Relaxed structures from a DFT study of K on Ga's site in GaN (P63mc)

They can include metastable forms and reference structures, such as a clean host or a free molecule. Learned potentials proposed many of the starting structures, and made any amorphous part.

A periodic cell (Ga77KN78, charge +1, net moment 1 μB), relaxed in HSE06:
156
Lattice="11.1438 -2.7574 5.1846 -1.592 -8.2721 10.3692 6.3679 -5.5148 -10.3692" pbc="T T T"
N 7.971 -6.433 -8.428
Ga 6.373 -7.335 -7.81
N 6.376 -7.321 -5.859
N 9.556 -7.353 -5.831
N 12.738 -7.351 -5.831
N 4.773 -4.596 -5.814
Ga 6.415 -9.166 -5.306
Ga 4.779 -6.433 -5.204
Ga 7.974 -6.421 -5.199
Ga 11.147 -6.434 -5.19
N 6.771 -8.965 -3.389
N 9.608 -9.18 -3.242
N 12.747 -9.181 -3.244
N 15.923 -9.185 -3.25
N 4.781 -6.453 -3.235
N 8.006 -6.384 -3.243
N 11.155 -6.423 -3.238
N 3.191 -3.696 -3.23
N 6.372 -3.679 -3.234
Ga 8.079 -10.148 -2.579
Ga 11.181 -10.114 -2.598
Ga 14.335 -10.096 -2.623
K 4.776 -9.929 -2.568
Ga 15.905 -7.36 -2.579
Ga 9.576 -7.341 -2.597
Ga 12.737 -7.346 -2.599
Ga 6.424 -7.234 -2.576
Ga 4.784 -4.588 -2.596
Ga 7.982 -4.556 -2.592
N 14.324 -10.079 -0.673
N 6.369 -12.876 -0.642
N 7.962 -10.112 -0.64
N 11.147 -10.11 -0.643
N 3.185 -7.356 -0.644
N 6.369 -7.358 -0.641
N 9.551 -7.351 -0.644
N 12.731 -7.341 -0.646
N 4.78 -4.609 -0.645
N 7.958 -4.595 -0.643
N 11.142 -4.587 -0.64
N 3.194 -1.848 -0.643
N 4.775 -10.114 -0.19
Ga 14.282 -11.925 -0.122
Ga 7.952 -11.961 0.001
Ga 11.127 -11.951 -0.016
Ga 9.568 -9.184 0.001
Ga 12.729 -9.172 -0.016
Ga 4.777 -6.433 0.013
Ga 7.974 -6.42 0.006
Ga 11.142 -6.421 -0.004
Ga 14.324 -6.434 0.003
Ga 3.19 -3.68 -0.009
Ga 6.369 -3.678 -0.004
Ga 1.603 -0.934 -0.013
Ga 4.773 -12.052 0.052
Ga 6.452 -9.15 0.084
N 13.926 -11.722 1.795
N 9.55 -14.709 1.949
N 11.085 -11.938 1.941
N 12.692 -9.142 1.942
N 1.596 -6.437 1.938
N 11.126 -6.427 1.948
N 3.19 -3.679 1.94
N 6.361 -3.684 1.948
N 4.77 -11.97 1.992
N 7.941 -11.943 1.952
N 3.162 -9.181 2.004
N 6.38 -9.185 2.007
N 9.541 -9.186 1.95
N 4.773 -6.442 1.958
N 7.945 -6.45 1.952
N 9.516 -3.725 1.952
Ga 6.371 -12.877 2.603
Ga 9.515 -12.877 2.588
Ga 12.616 -12.906 2.603
Ga 4.77 -10.117 2.602
Ga 7.972 -10.117 2.615
Ga 11.124 -10.102 2.588
Ga 14.278 -9.989 2.605
Ga 3.179 -7.338 2.616
Ga 6.364 -7.343 2.62
Ga 9.545 -7.349 2.593
Ga 12.715 -7.314 2.592
Ga 1.605 -4.6 2.562
Ga 4.775 -4.597 2.586
Ga 7.944 -4.616 2.592
Ga 11.137 -4.589 2.581
Ga 6.363 -1.851 2.584
Ga 3.186 -1.844 2.583
N 14.321 -15.63 4.54
N 6.374 -12.859 4.548
N 9.548 -12.87 4.539
N 12.733 -12.87 4.541
N 4.775 -10.112 4.547
N 11.143 -10.111 4.54
N 9.552 -7.351 4.547
N 12.734 -7.348 4.544
N 1.62 -4.607 4.509
N 4.783 -4.597 4.536
N 7.954 -4.605 4.546
N 11.145 -4.596 4.541
N 1.591 -10.115 4.556
N 7.968 -10.109 4.557
N 3.186 -7.351 4.557
N 6.368 -7.351 4.563
Ga 12.736 -14.717 5.187
Ga 4.777 -11.948 5.182
Ga 7.963 -11.945 5.187
Ga 11.124 -11.946 5.185
Ga 3.183 -9.194 5.184
Ga 6.367 -9.196 5.179
Ga 9.554 -9.184 5.19
Ga 12.722 -9.179 5.18
Ga 1.588 -6.437 5.179
Ga 4.774 -6.43 5.186
Ga 7.962 -6.437 5.192
Ga 11.139 -6.43 5.183
Ga 3.2 -3.676 5.168
Ga 6.369 -3.675 5.173
Ga 9.546 -3.687 5.167
Ga 14.241 -11.907 5.266
N 12.738 -14.702 7.138
N 7.975 -11.934 7.132
N 11.145 -11.949 7.13
N 3.191 -9.198 7.135
N 6.367 -9.198 7.125
N 9.56 -9.182 7.144
N 1.59 -6.439 7.137
N 4.77 -6.432 7.135
N 11.144 -6.432 7.145
N 7.962 -6.436 7.152
Ga 6.355 -7.365 7.748
Ga 9.554 -12.859 7.779
Ga 12.716 -12.874 7.8
Ga 1.609 -10.13 7.773
Ga 4.779 -10.111 7.773
Ga 7.962 -10.101 7.768
Ga 11.151 -10.112 7.77
Ga -0.011 -7.398 7.759
Ga 3.184 -7.367 7.769
Ga 9.556 -7.354 7.785
N 4.773 -10.115 9.727
N 7.944 -10.113 9.706
N 11.162 -10.117 9.707
N 3.172 -7.355 9.723
N 6.339 -7.364 9.695
N 9.553 -7.343 9.784
Ga 7.958 -11.943 10.374
Ga 11.144 -11.947 10.378
Ga 3.185 -9.196 10.364
Ga 6.367 -9.197 10.356
Ga 9.553 -9.244 10.381
N 9.551 -9.449 12.244
N 11.172 -12.003 12.324
N 6.364 -9.196 12.317
Ga 7.966 -10.151 12.94

A periodic cell (Ga77KN78, charge -1, net moment 1 μB), relaxed in HSE06:
156
Lattice="11.1438 -2.7574 5.1846 -1.592 -8.2721 10.3692 6.3679 -5.5148 -10.3692" pbc="T T T"
N 7.975 -6.44 -8.424
Ga 6.376 -7.341 -7.794
N 6.373 -7.322 -5.858
N 9.555 -7.355 -5.822
N 12.74 -7.348 -5.827
N 4.771 -4.597 -5.808
Ga 6.427 -9.16 -5.191
Ga 9.554 -9.194 -5.173
Ga 4.787 -6.437 -5.191
Ga 7.964 -6.431 -5.172
Ga 11.145 -6.435 -5.183
N 6.695 -9.011 -3.355
N 9.635 -9.189 -3.227
N 12.758 -9.18 -3.241
N 15.927 -9.19 -3.248
N 4.787 -6.449 -3.231
N 8.007 -6.363 -3.226
N 11.155 -6.422 -3.231
N 3.2 -3.697 -3.224
N 6.375 -3.67 -3.237
K 4.634 -10.016 -2.66
Ga 8.004 -10.089 -2.603
Ga 11.181 -10.109 -2.59
Ga 14.342 -10.094 -2.623
Ga 9.559 -7.351 -2.602
Ga 15.915 -7.362 -2.576
Ga 6.436 -7.334 -2.599
Ga 12.74 -7.344 -2.597
Ga 4.797 -4.602 -2.597
Ga 7.981 -4.56 -2.589
N 14.327 -10.073 -0.677
N 6.369 -12.875 -0.638
N 7.972 -10.107 -0.635
N 11.155 -10.109 -0.634
N 3.185 -7.353 -0.641
N 6.378 -7.351 -0.636
N 9.556 -7.348 -0.641
N 12.733 -7.339 -0.642
N 4.782 -4.604 -0.641
N 7.961 -4.589 -0.637
N 11.144 -4.583 -0.635
N 3.195 -1.846 -0.639
N 4.778 -10.111 -0.25
Ga 14.283 -11.922 -0.129
Ga 4.779 -11.956 0.038
Ga 7.946 -11.943 -0.009
Ga 11.125 -11.949 -0.014
Ga 6.377 -9.193 0.042
Ga 9.553 -9.188 -0.004
Ga 12.734 -9.172 -0.008
Ga 4.79 -6.445 0.002
Ga 7.961 -6.431 -0.002
Ga 11.139 -6.421 -0.004
Ga 14.329 -6.434 0.009
Ga 3.193 -3.679 -0.006
Ga 6.371 -3.678 -0.002
Ga 1.601 -0.919 -0.01
Ga 3.184 -9.191 0.064
N 13.869 -11.685 1.771
N 11.07 -11.937 1.944
N 12.695 -9.133 1.948
N 1.596 -6.428 1.937
N 11.13 -6.422 1.95
N 3.19 -3.678 1.943
N 9.551 -14.709 1.953
N 4.77 -11.997 2.007
N 7.937 -11.944 1.953
N 3.141 -9.167 2.015
N 6.401 -9.173 2.012
N 9.549 -9.183 1.953
N 4.774 -6.438 1.958
N 7.949 -6.446 1.954
N 6.36 -3.68 1.953
N 9.508 -3.736 1.956
Ga 4.775 -10.116 2.523
Ga 6.363 -12.88 2.607
Ga 9.504 -12.873 2.592
Ga 12.606 -12.893 2.611
Ga 7.967 -10.109 2.606
Ga 11.127 -10.097 2.588
Ga 14.291 -9.988 2.611
Ga 6.368 -7.353 2.611
Ga 3.177 -7.341 2.614
Ga 9.546 -7.347 2.588
Ga 12.72 -7.31 2.595
Ga 1.6 -4.596 2.577
Ga 4.772 -4.599 2.591
Ga 7.941 -4.621 2.596
Ga 11.143 -4.581 2.581
Ga 3.185 -1.847 2.593
Ga 6.367 -1.846 2.589
N 14.326 -15.628 4.542
N 9.551 -12.87 4.543
N 12.734 -12.864 4.544
N 4.776 -10.112 4.52
N 11.146 -10.109 4.542
N 9.554 -7.349 4.545
N 12.735 -7.346 4.547
N 1.619 -4.608 4.509
N 4.783 -4.592 4.54
N 11.148 -4.594 4.541
N 6.379 -12.866 4.556
N 1.589 -10.116 4.562
N 7.974 -10.111 4.558
N 3.19 -7.345 4.56
N 6.371 -7.344 4.564
N 7.958 -4.601 4.551
Ga 12.748 -14.708 5.186
Ga 4.78 -11.941 5.169
Ga 7.964 -11.947 5.19
Ga 11.139 -11.948 5.186
Ga 3.193 -9.194 5.17
Ga 6.361 -9.198 5.159
Ga 9.557 -9.183 5.19
Ga 12.736 -9.187 5.181
Ga 1.591 -6.428 5.188
Ga 4.775 -6.425 5.187
Ga 7.965 -6.435 5.194
Ga 11.142 -6.427 5.185
Ga 6.369 -3.673 5.178
Ga 9.555 -3.672 5.171
N 12.741 -14.701 7.141
N 7.978 -11.928 7.135
N 11.14 -11.949 7.132
N 3.197 -9.193 7.132
N 6.368 -9.196 7.114
N 9.563 -9.177 7.143
N 1.596 -6.433 7.139
N 4.778 -6.43 7.136
N 11.145 -6.43 7.14
N 7.967 -6.436 7.152
Ga 6.357 -7.365 7.742
Ga 9.553 -12.859 7.781
Ga 12.723 -12.867 7.8
Ga 1.62 -10.131 7.775
Ga 4.781 -10.107 7.77
Ga 7.963 -10.098 7.76
Ga 11.157 -10.111 7.765
Ga 0.002 -7.391 7.766
Ga 3.179 -7.352 7.767
Ga 9.565 -7.349 7.802
N 4.774 -10.112 9.728
N 7.939 -10.114 9.695
N 11.172 -10.119 9.696
N 3.174 -7.356 9.725
N 6.335 -7.365 9.689
N 9.55 -7.344 9.779
Ga 7.958 -11.938 10.378
Ga 11.148 -11.941 10.386
Ga 3.184 -9.191 10.366
Ga 6.37 -9.193 10.355
Ga 9.558 -9.246 10.364
N 9.555 -9.55 12.2
N 11.186 -12.011 12.33
N 6.369 -9.189 12.317
Ga 7.97 -10.163 12.949

A periodic cell (Ga77KN78, charge -2), relaxed in HSE06:
156
Lattice="11.1438 -2.7574 5.1846 -1.592 -8.2721 10.3692 6.3679 -5.5148 -10.3692" pbc="T T T"
N 8.006 -6.411 -8.345
Ga 6.362 -7.358 -7.884
N 6.368 -7.355 -5.863
N 9.568 -7.355 -5.809
N 12.738 -7.352 -5.831
N 4.784 -4.586 -5.809
Ga 6.369 -9.182 -5.204
Ga 9.555 -9.192 -5.177
Ga 4.787 -6.439 -5.207
Ga 7.95 -6.442 -5.217
Ga 11.154 -6.427 -5.184
N 7.959 -6.438 -3.262
N 6.372 -9.181 -3.238
N 9.57 -9.169 -3.233
N 12.728 -9.193 -3.242
N 15.864 -9.16 -3.165
N 4.791 -6.431 -3.242
N 11.155 -6.419 -3.232
N 3.188 -3.674 -3.231
N 6.375 -3.673 -3.232
Ga 4.791 -10.127 -2.599
Ga 7.978 -10.069 -2.589
Ga 11.144 -10.102 -2.589
Ga 14.31 -10.11 -2.571
Ga 12.749 -7.354 -2.612
Ga 6.375 -7.348 -2.6
Ga 9.554 -7.338 -2.614
Ga 15.91 -7.338 -2.573
Ga 4.775 -4.591 -2.599
Ga 7.957 -4.607 -2.614
N 9.528 -7.358 -0.682
N 12.768 -7.365 -0.68
N 7.934 -4.613 -0.683
N 6.376 -12.868 -0.638
N 4.782 -10.117 -0.641
N 7.96 -10.102 -0.636
N 11.143 -10.1 -0.636
N 14.323 -10.118 -0.623
N 3.197 -7.358 -0.64
N 6.364 -7.355 -0.643
N 4.77 -4.595 -0.643
N 11.149 -4.59 -0.604
N 3.195 -1.834 -0.638
Ga 4.78 -11.963 -0.008
Ga 14.326 -11.952 0.011
Ga 7.96 -11.946 -0.005
Ga 11.143 -11.94 -0.002
Ga 3.193 -9.193 -0.007
Ga 6.368 -9.191 -0.002
Ga 9.551 -9.177 0.01
Ga 12.739 -9.183 0.016
Ga 11.148 -6.48 -0.018
Ga 4.779 -6.43 -0.002
Ga 7.964 -6.43 -0.01
Ga 14.325 -6.428 -0.001
Ga 3.173 -3.671 -0.008
Ga 6.37 -3.682 0.008
Ga 1.61 -0.913 0.059
N 11.146 -6.848 1.802
N 9.183 -3.465 1.8
N 3.189 -9.194 1.942
N 1.607 -6.443 1.943
N 7.954 -6.432 1.947
N 9.554 -14.701 1.953
N 4.774 -11.952 1.955
N 7.949 -11.961 1.951
N 14.345 -11.965 1.962
N 11.129 -11.93 1.95
N 9.502 -9.254 1.955
N 12.784 -9.263 1.96
N 6.357 -9.193 1.953
N 4.768 -6.441 1.954
N 3.152 -3.675 1.954
N 6.273 -3.678 1.955
Ga 6.367 -12.863 2.612
Ga 9.549 -12.865 2.584
Ga 12.722 -12.827 2.595
Ga 4.772 -10.114 2.589
Ga 7.937 -10.136 2.593
Ga 11.139 -10.093 2.577
Ga 14.362 -10.134 2.59
Ga 3.184 -7.364 2.594
Ga 9.55 -7.399 2.569
Ga 12.738 -7.404 2.573
Ga 6.371 -7.349 2.587
Ga 1.587 -4.612 2.613
Ga 4.731 -4.601 2.592
Ga 7.906 -4.566 2.57
K 11.148 -4.585 2.611
Ga 3.2 -1.84 2.609
Ga 6.373 -1.837 2.575
N 14.327 -15.623 4.54
N 9.554 -12.864 4.541
N 12.734 -12.853 4.549
N 1.623 -10.124 4.503
N 4.784 -10.107 4.54
N 7.956 -10.117 4.547
N 11.146 -10.105 4.539
N 3.185 -7.357 4.549
N 9.55 -7.353 4.538
N 12.735 -7.357 4.542
N 6.37 -7.35 4.544
N 4.768 -4.601 4.547
N 7.955 -4.591 4.541
N 6.37 -12.857 4.563
N 1.602 -4.596 4.561
N 11.144 -4.596 5.036
Ga 12.742 -14.703 5.167
Ga 7.965 -11.95 5.193
Ga 4.777 -11.939 5.19
Ga 11.141 -11.939 5.184
Ga 3.185 -9.196 5.197
Ga 6.37 -9.188 5.18
Ga 9.551 -9.184 5.168
Ga 12.745 -9.19 5.173
Ga 11.142 -6.451 5.24
Ga 1.592 -6.435 5.202
Ga 4.777 -6.436 5.188
Ga 7.969 -6.425 5.177
Ga 6.366 -3.68 5.174
Ga 9.536 -3.668 5.24
N 0.378 -8.98 6.985
N 12.738 -14.698 7.115
N 7.968 -11.953 7.143
N 11.143 -11.943 7.136
N 3.284 -9.19 7.144
N 6.397 -9.184 7.128
N 9.556 -9.192 7.116
N 1.644 -6.355 7.147
N 4.789 -6.425 7.141
N 7.963 -6.43 7.139
N 11.134 -6.499 7.203
Ga 9.56 -12.862 7.809
Ga 12.741 -12.869 7.757
Ga 1.652 -10.081 7.76
Ga 4.826 -10.113 7.788
Ga 7.977 -10.105 7.761
Ga 11.149 -10.097 7.758
Ga 3.191 -7.351 7.767
Ga 9.539 -7.369 7.799
Ga 0.06 -7.328 7.761
Ga 6.375 -7.35 7.776
N 4.794 -10.113 9.741
N 7.967 -10.079 9.692
N 11.15 -10.076 9.689
N 3.188 -7.35 9.729
N 9.544 -7.355 9.748
N 6.365 -7.346 9.729
Ga 7.916 -11.923 10.35
Ga 11.195 -11.92 10.352
Ga 3.193 -9.193 10.367
Ga 6.381 -9.188 10.384
Ga 9.558 -9.2 10.369
N 9.563 -9.202 12.324
N 6.33 -9.111 12.329
Ga 7.916 -10.082 12.94
